Relaxed point defects in LuRhO3 (Pnma)

Each is one defect in a periodic cell, named by the atoms that it adds and removes. Nearby atoms may have rearranged, and its site needn't be the most stable one. Unless it was free, the lattice is the bulk crystal's, which may come from another functional.

Lu in place of one O atom (Lu17O47Rh16, charge +2, atomic moments summing to 1 μB), loosely relaxed in r2SCAN:
80
Lattice="0 0 10.3541 -5.6865 -7.5125 5.177 5.6865 -7.5125 5.177" pbc="T T T"
Lu -0.489 -2.013 2.723
O 1.16 -3.223 3.452
O -1.746 -3.341 4.342
O -0.311 -5.563 4.409
Rh -0.014 -0.031 5.002
Rh 0.025 -7.411 5.143
Rh 0.093 -3.714 5.143
Lu 3.306 -5.502 5.308
Lu -2.301 -5.466 5.372
O 0.423 -1.818 5.813
O -3.82 -7.107 5.942
O 1.929 -3.997 5.976
O 1.749 -6.84 6.067
O 4.462 -6.99 6.612
O -1.093 -6.913 6.802
O -0.962 -4.095 6.826
O -2.424 -9.43 6.979
O 3.144 -9.401 7.082
Lu 0.482 -5.553 7.56
Rh -2.831 -7.554 7.689
Rh 2.844 -7.489 7.695
Lu -0.454 -1.956 7.749
Rh 2.782 -11.26 7.869
Lu -0.433 -9.233 8.043
O 2.524 -5.576 8.337
O -4.688 -7.963 8.451
O -3.194 -5.732 8.456
O 1.089 -7.846 8.631
O 1.052 -3.251 8.687
O 1.165 -10.574 8.844
O -1.665 -10.708 9.331
O 3.969 -8.13 9.293
O -1.756 -7.903 9.47
O -0.143 -5.657 9.613
O -0.312 -13.127 9.727
O -2.09 -3.646 9.745
Lu -3.251 -9.413 10.132
Lu 2.458 -9.372 10.273
Lu 3.273 -5.659 10.342
Rh 0.004 -0.059 10.268
Rh 0.036 -11.206 10.383
Rh 0.12 -7.534 10.363
Rh -0.037 -3.779 10.374
Lu -1.977 -5.848 10.629
O 0.272 -1.902 11.045
O 0.378 -9.372 11.104
O 1.897 -7.15 11.198
O -3.953 -6.784 11.173
O 1.746 -11.725 11.316
O 1.709 -4.355 11.291
O 4.668 -7.253 11.967
O -0.975 -11.614 12.134
O -0.908 -7.13 12.125
O -1.074 -4.302 12.103
O -2.458 -9.318 12.183
O 3.092 -9.456 12.335
Lu 0.45 -13.34 12.39
Lu 0.562 -5.644 12.818
Rh -2.83 -11.183 12.926
Rh 2.874 -7.569 12.93
Rh -2.789 -7.467 12.925
Rh 2.87 -3.812 12.893
Rh 2.634 -11.271 13.097
Lu -0.445 -9.456 13.094
O 2.576 -5.671 13.663
O -3.211 -5.63 13.737
O -4.59 -7.997 13.75
O 1.156 -8.123 13.92
O -0.505 -13.324 14.405
O 4.036 -8.175 14.497
O -1.686 -8.112 14.516
O -1.969 -10.892 14.755
Lu 1.202 -12.431 15.068
Lu -3.373 -9.323 15.348
Lu 2.487 -9.331 15.404
Rh -0.414 -10.732 16.003
O 0.505 -9.097 16.33
O 1.305 -11.587 16.927
O -1.257 -12.124 17.109
Lu 0.388 -13.353 18.087

Lu in place of one O atom (Lu17O47Rh16, charge +4, atomic moments summing to 0.9 μB), loosely relaxed in r2SCAN:
80
Lattice="0 0 10.3541 -5.6865 -7.5125 5.177 5.6865 -7.5125 5.177" pbc="T T T"
Lu -0.483 -1.937 2.768
O 1.183 -3.115 3.585
O -0.279 -5.635 4.446
O -1.829 -3.335 4.375
Lu -2.391 -5.635 5.174
Lu 3.353 -5.633 5.245
Rh 0.031 -3.753 5.17
O 0.348 -1.878 5.861
O 1.837 -7.051 6.032
O 1.836 -4.216 6.032
O -4.04 -6.954 6.051
O 4.515 -6.985 6.707
O -1.093 -7.016 6.838
O -1.095 -4.254 6.838
O -2.443 -9.447 6.986
O 3.165 -9.374 7.077
Lu 0.85 -5.634 7.436
Rh -3.108 -7.646 7.642
Rh -2.809 -11.207 7.767
Rh 2.825 -11.197 7.826
Rh 2.888 -7.517 7.758
Lu -0.412 -9.297 7.865
Lu -0.418 -1.973 7.866
Lu -1.737 -5.635 8.365
O -4.836 -7.766 8.527
O 2.676 -5.634 8.5
O 1.098 -10.659 8.697
O 1.036 -7.848 8.66
O 1.033 -3.422 8.658
O -1.694 -10.557 9.346
O 3.95 -8.037 9.405
O -1.956 -7.61 9.515
O -1.957 -3.661 9.514
O -0.324 -13.146 9.573
O -0.226 -5.634 9.781
Lu -3.274 -9.29 10.249
Lu 2.349 -9.31 10.169
Rh -0.022 -11.234 10.304
Rh 5.667 -7.519 10.342
Rh -0.022 -0.034 10.303
Rh -0.001 -7.527 10.411
Rh -0.002 -3.741 10.41
Lu 3.327 -5.633 10.566
O 0.316 -9.41 11.094
Lu -2.329 -5.635 11.122
O 0.315 -1.859 11.093
O 1.645 -11.829 11.229
O 1.782 -7.072 11.268
O -3.968 -7.045 11.331
O 1.782 -4.194 11.268
O -1.171 -11.793 11.885
O 4.603 -7.038 12.006
O 3.24 -9.334 12.163
O -0.991 -7.11 12.192
O -0.99 -4.157 12.192
O -2.521 -9.407 12.255
Lu 0.292 -13.146 12.737
Rh 2.578 -11.138 12.819
Lu 0.57 -5.634 12.809
Rh -2.8 -11.263 12.936
Rh 2.876 -7.573 12.944
Rh -2.862 -7.584 13.003
Lu -0.484 -9.332 13.124
O -3.187 -5.634 13.554
O 2.578 -5.634 13.597
O 0.851 -11.013 13.704
O 1.183 -8.153 13.939
O -4.589 -8.125 13.873
O 3.991 -8.224 14.524
O -1.736 -10.746 14.582
O -1.828 -7.934 14.729
O -0.323 -13.147 14.837
Lu -3.336 -9.472 15.346
Lu 2.414 -9.494 15.424
Rh -0.018 -11.264 15.518
Rh 0.032 -7.516 15.524
O 0.35 -9.392 16.214
O 1.719 -11.735 16.508
O -1.082 -11.743 17.183
Lu 0.413 -13.146 17.926

Rh in place of one O atom (Lu16O47Rh17, charge +1, atomic moments summing to 2 μB), loosely relaxed in r2SCAN:
80
Lattice="0 0 10.3541 -5.6865 -7.5125 5.177 5.6865 -7.5125 5.177" pbc="T T T"
Rh 2.855 -3.771 2.611
Lu -0.511 -1.938 2.743
O 1.061 -3.298 3.45
O -1.722 -3.267 4.243
O -0.277 -5.643 4.449
Rh 0.017 -7.51 5.207
Rh 0.05 -3.769 5.164
Lu -2.326 -5.659 5.325
Lu 3.318 -5.617 5.339
O 0.343 -1.883 5.868
O 1.793 -7.061 6.087
O -3.92 -7.017 6.082
O 1.784 -4.284 6.124
O 4.51 -7.092 6.783
O -1.039 -7.007 6.885
O -0.926 -4.206 6.852
O -2.49 -9.42 7.048
O 3.124 -9.391 7.098
Lu 0.535 -5.625 7.626
Rh -2.803 -7.54 7.747
Rh -2.778 -3.776 7.729
Rh 2.819 -11.272 7.78
Rh 2.812 -7.525 7.803
Lu -0.442 -1.921 7.879
Lu -0.473 -9.417 7.961
O -3.135 -5.661 8.437
O 2.573 -5.617 8.514
O -4.637 -8.012 8.639
O 1.016 -10.857 8.65
O 1.116 -3.264 8.675
O 1.091 -8.057 8.752
O -1.723 -8.066 9.405
O -1.808 -10.87 9.531
O 3.872 -7.989 9.497
O -1.822 -3.385 9.51
O -0.328 -13.167 9.637
O -0.309 -5.631 9.632
Lu 2.365 -9.476 10.204
Lu -3.322 -9.385 10.153
Rh 0.024 -3.748 10.344
Rh -0.009 -0.024 10.32
Rh 0.013 -11.302 10.38
Rh 0 -7.494 10.367
Rh 5.674 -7.521 10.363
Lu -2.376 -5.55 10.473
Lu 3.307 -5.698 10.561
O 1.905 -11.628 11.132
O 0.308 -9.392 11.107
O 0.313 -1.879 11.071
O -3.899 -7.027 11.2
O 1.869 -4.126 11.191
O 1.678 -6.918 11.377
O 4.624 -7.04 12.038
O -1.111 -6.903 12.032
O -1.063 -4.143 12.049
O -0.979 -11.807 12.104
O -2.613 -9.352 12.18
O 3.203 -9.392 12.206
Lu 0.438 -13.542 12.842
Lu 0.498 -5.487 12.781
Rh -2.786 -11.243 12.945
Rh -2.927 -7.442 12.932
Lu -0.667 -8.877 13.027
Rh 2.852 -7.529 12.958
Rh 0.692 -10.999 13.384
O 2.518 -5.656 13.687
O -3.202 -5.61 13.682
O -4.628 -8.011 13.837
O 1.158 -8.096 13.942
O -1.656 -10.532 14.49
O 3.979 -8.115 14.556
O -1.875 -7.806 14.707
O -0.354 -13.134 14.855
Lu -3.321 -9.378 15.391
Lu 2.416 -9.387 15.43
Rh -0.027 -11.193 15.552
O 0.34 -9.37 16.292
O 1.721 -11.765 16.477
O -1.125 -11.785 17.253
Lu 0.445 -13.119 17.963

Rh in place of one O atom (Lu16O47Rh17, charge +3), loosely relaxed in r2SCAN:
80
Lattice="0 0 10.3541 -5.6865 -7.5125 5.177 5.6865 -7.5125 5.177" pbc="T T T"
Rh 2.795 -3.787 2.633
Lu -0.475 -1.864 2.767
O 1.053 -3.242 3.481
O -1.744 -3.278 4.234
O -0.271 -5.648 4.43
Rh 0.033 -3.753 5.143
Lu -2.325 -5.727 5.267
Lu 3.306 -5.57 5.293
O 0.3 -1.866 5.824
O -3.873 -7.134 6.032
O 1.796 -7.033 6.058
O 1.798 -4.202 6.091
O -1.07 -7.021 6.835
O 4.511 -6.993 6.757
O -0.955 -4.235 6.753
O -2.519 -9.443 7.077
O 3.169 -9.405 7.149
Lu 0.501 -5.666 7.603
Rh -2.743 -3.77 7.582
Rh -2.829 -7.555 7.748
Rh 2.832 -7.489 7.775
Lu -0.454 -1.842 7.871
Lu -0.501 -9.387 8.035
O -3.011 -5.643 8.397
O 2.535 -5.62 8.479
O -4.677 -7.884 8.58
O 1.08 -10.775 8.702
O 1.062 -7.964 8.667
O 1.095 -3.211 8.696
O 3.902 -7.929 9.448
O -1.751 -3.195 9.374
O -1.787 -10.81 9.508
O -1.776 -7.985 9.465
O -0.297 -5.652 9.621
O -0.312 -13.136 9.677
Lu 2.38 -9.37 10.116
Lu -3.317 -9.374 10.234
Rh -0.028 -3.757 10.33
Rh -0.007 -0.008 10.325
Rh 0.033 -11.27 10.393
Rh 0.029 -7.537 10.365
Lu 3.289 -5.654 10.504
Lu -2.277 -5.804 10.559
O 0.377 -9.405 11.101
O 0.251 -1.89 11.07
O 1.78 -11.877 11.234
O -3.876 -7.142 11.203
O 1.756 -7.033 11.264
O 1.734 -4.261 11.291
O 4.593 -7.05 11.996
O -1.149 -4.347 11.952
O 3.2 -9.394 12.123
O -1.008 -7.153 12.1
O -0.93 -11.652 12.185
O -2.534 -9.401 12.241
Lu 0.459 -13.351 12.645
Lu 0.466 -5.64 12.745
Rh 2.822 -7.552 12.91
Rh -2.84 -7.531 12.942
Rh -2.854 -3.794 12.946
Rh -2.823 -11.263 12.967
Lu -0.533 -9.398 13.089
O -3.166 -5.658 13.639
O 2.473 -5.687 13.667
O -4.655 -7.914 13.788
O 1.138 -8.199 13.908
Rh 1.523 -11.516 14.412
O -1.786 -7.979 14.645
O 3.957 -7.95 14.558
O -1.829 -10.735 14.696
O -0.272 -13.086 14.822
Lu -3.369 -9.345 15.417
Rh -0.004 -14.992 15.496
Lu 2.496 -9.16 15.513
Rh 0.014 -7.535 15.529
Rh -0.162 -11.138 15.742
O 0.329 -9.33 16.361
O 1.655 -11.851 16.581
O -1.208 -11.84 17.331
Lu 0.439 -13.242 18.018

Rh in place of one O atom (Lu16O47Rh17, charge -1), loosely relaxed in r2SCAN:
80
Lattice="0 0 10.3541 -5.6865 -7.5125 5.177 5.6865 -7.5125 5.177" pbc="T T T"
Rh 2.83 -3.764 2.642
Lu -0.528 -1.885 2.745
O 1.033 -3.251 3.431
O -1.731 -3.275 4.252
O -0.287 -5.637 4.417
Rh 0.063 -3.776 5.145
Rh 0.021 -7.509 5.198
Lu 3.328 -5.67 5.358
Lu -2.31 -5.629 5.352
O 0.35 -1.896 5.903
O 1.795 -7.078 6.099
O -3.908 -7.013 6.079
O 1.777 -4.33 6.106
O -0.873 -4.313 6.804
O 4.577 -7.167 6.863
O -1.023 -7.076 6.91
O -2.517 -9.423 7.061
O 3.118 -9.397 7.05
Lu 0.544 -5.687 7.618
Rh -2.686 -3.746 7.727
Rh 2.829 -11.264 7.766
Rh -2.807 -7.533 7.76
Rh 2.82 -7.545 7.806
Lu -0.491 -9.436 7.939
Lu -0.447 -1.9 7.913
O -3.11 -5.649 8.437
O 2.568 -5.63 8.534
O 1.026 -10.848 8.64
O 1.084 -8.066 8.737
O -4.627 -7.997 8.667
O 1.132 -3.202 8.713
O -1.744 -8.044 9.427
O -1.821 -10.836 9.527
O 3.878 -8.022 9.502
O -1.755 -3.339 9.489
O -0.336 -13.173 9.618
O -0.299 -5.613 9.626
Lu -3.338 -9.387 10.148
Lu 2.352 -9.492 10.222
Rh -0.008 -0.018 10.335
Rh -0.008 -11.305 10.365
Rh 0.002 -7.494 10.358
Rh 5.672 -7.524 10.381
Rh 0.039 -3.737 10.352
Lu -2.366 -5.541 10.461
Lu 3.335 -5.648 10.582
O 1.901 -11.613 11.131
O 0.284 -9.38 11.085
O 0.328 -1.87 11.089
O -3.922 -6.961 11.235
O 1.856 -4.148 11.228
O 1.704 -6.92 11.356
O -1.07 -11.875 12.04
O 4.626 -7.007 12.047
O -1.098 -6.929 12.034
O -1.069 -4.17 12.035
O -2.617 -9.355 12.174
O 3.239 -9.359 12.188
Lu 0.497 -5.504 12.76
Lu 0.462 -13.452 12.858
Rh -2.82 -11.259 12.934
Rh -2.916 -7.437 12.937
Rh 2.855 -7.51 12.964
Lu -0.653 -8.972 13.068
Rh 0.729 -10.976 13.27
O -3.188 -5.602 13.693
O 2.492 -5.644 13.719
O -4.642 -7.97 13.832
O 1.151 -8.068 13.926
O -1.724 -10.586 14.52
O 3.94 -8.087 14.601
O -1.868 -7.815 14.702
O -0.358 -13.159 14.851
Lu 2.331 -9.48 15.36
Lu -3.316 -9.364 15.399
Rh -0.055 -11.222 15.531
O 0.296 -9.375 16.281
O 1.777 -11.687 16.403
O -1.14 -11.775 17.337
Lu 0.458 -13.07 17.945

Rh in place of one O atom (Lu16O47Rh17, charge +2, atomic moments summing to 1 μB), loosely relaxed in r2SCAN:
80
Lattice="0 0 10.3541 -5.6865 -7.5125 5.177 5.6865 -7.5125 5.177" pbc="T T T"
Lu -0.507 -1.956 2.743
O 1.066 -3.32 3.467
O -1.716 -3.277 4.239
O -0.263 -5.646 4.463
Rh 0.021 -7.518 5.212
Rh 0.046 -3.767 5.183
Lu -2.325 -5.679 5.307
Lu 3.303 -5.61 5.306
O 0.337 -1.882 5.867
O 1.793 -7.054 6.086
O -3.915 -7.036 6.074
O 1.804 -4.262 6.133
O 4.49 -7.049 6.755
O -1.03 -7.014 6.891
O -0.959 -4.203 6.861
O -2.486 -9.417 7.056
O 3.126 -9.386 7.118
Lu 0.539 -5.617 7.627
Rh -2.802 -7.542 7.747
Rh -2.826 -3.787 7.69
Rh -2.827 -11.279 7.784
Rh 2.808 -11.277 7.777
Rh 2.818 -7.513 7.801
Lu -0.451 -1.923 7.881
Lu -0.467 -9.388 7.977
O -3.137 -5.659 8.423
O 2.58 -5.611 8.509
O -4.635 -8.024 8.639
O 1.005 -10.856 8.652
O 1.127 -3.279 8.653
O 1.101 -8.046 8.757
O -1.731 -8.053 9.412
O -1.801 -10.869 9.533
O 3.882 -7.987 9.485
O -1.846 -3.387 9.483
O -0.325 -13.156 9.644
O -0.311 -5.633 9.631
Lu 2.377 -9.469 10.187
Lu -3.316 -9.384 10.173
Rh 0.018 -3.746 10.326
Rh -0.01 -0.017 10.315
Rh 0.026 -11.296 10.386
Rh 0 -7.492 10.369
Rh 5.672 -7.522 10.361
Lu -2.38 -5.559 10.469
Lu 3.292 -5.702 10.558
O 1.909 -11.646 11.104
O 0.325 -9.391 11.102
O 0.297 -1.877 11.059
O -3.899 -7.038 11.2
O 1.854 -4.123 11.193
O 1.669 -6.919 11.381
O 4.612 -7.048 12.029
O -1.114 -6.899 12.033
O -1.07 -4.132 12.034
O -0.89 -11.748 12.158
O -2.6 -9.354 12.194
O 3.186 -9.401 12.202
Lu 0.487 -5.478 12.779
Lu 0.438 -13.58 12.85
Rh -2.926 -7.447 12.931
Rh -2.76 -11.24 12.959
Lu -0.65 -8.862 13.017
Rh 2.845 -7.54 12.95
Rh 0.677 -11.024 13.435
O 2.519 -5.661 13.663
O -3.206 -5.614 13.672
O -4.634 -8.009 13.83
O 1.17 -8.121 13.955
O -1.662 -10.529 14.519
O 3.981 -8.104 14.549
O -1.867 -7.81 14.704
O -0.354 -13.128 14.862
Lu -3.328 -9.362 15.401
Lu 2.447 -9.362 15.455
Rh -0.043 -11.185 15.568
O 0.351 -9.373 16.298
O 1.696 -11.782 16.488
O -1.134 -11.797 17.232
Lu 0.44 -13.145 17.966
